Relaxed point defects in Fe11Mn9Ge12 (P-62m)

Each is one defect in a periodic cell, named by the atoms that it adds and removes. Nearby atoms may have rearranged, and its site needn't be the most stable one. Unless it was free, the lattice is the bulk crystal's, which may come from another functional.

One interstitial H atom (Fe11Ge12HMn9, net moment 55 μB), relaxed in r2SCAN with the lattice free:
33
Lattice="3.578 6.1973 0 3.578 -6.1973 0 0 0 -9.7377" pbc="T T T"
Fe 2.863 -4.956 -9.736
Fe 1.502 -0.039 -9.736
Fe 2.863 4.878 -9.736
Fe 3.602 -2.105 -8.498
Fe 3.602 2.027 -8.498
Mn 0.925 -1.6 -7.408
Mn 5.378 -0.039 -7.408
Mn 0.925 1.522 -7.408
Ge 2.209 -3.824 -7.301
Ge 2.809 -0.039 -7.301
Ge 2.209 3.746 -7.301
Fe 3.602 -2.105 -6.094
Fe 3.602 2.027 -6.094
H 0.024 -0.039 -5.337
Ge 1.447 -2.505 -4.867
Ge 4.332 -0.039 -4.867
Ge 1.447 2.427 -4.867
Mn 2.758 -4.775 -4.847
Mn 1.711 -0.039 -4.847
Mn 2.758 4.697 -4.847
Fe 3.602 -2.105 -3.648
Fe 3.602 2.027 -3.648
Ge 2.194 -3.798 -2.424
Mn 0.893 -1.544 -2.36
Ge 2.839 -0.039 -2.424
Mn 5.441 -0.039 -2.36
Mn 0.893 1.467 -2.36
Ge 2.194 3.721 -2.424
Fe 3.602 -2.105 -1.239
Fe 3.602 2.027 -1.239
Ge 1.481 -2.564 -0.01
Ge 4.264 -0.039 -0.01
Ge 1.481 2.486 -0.01
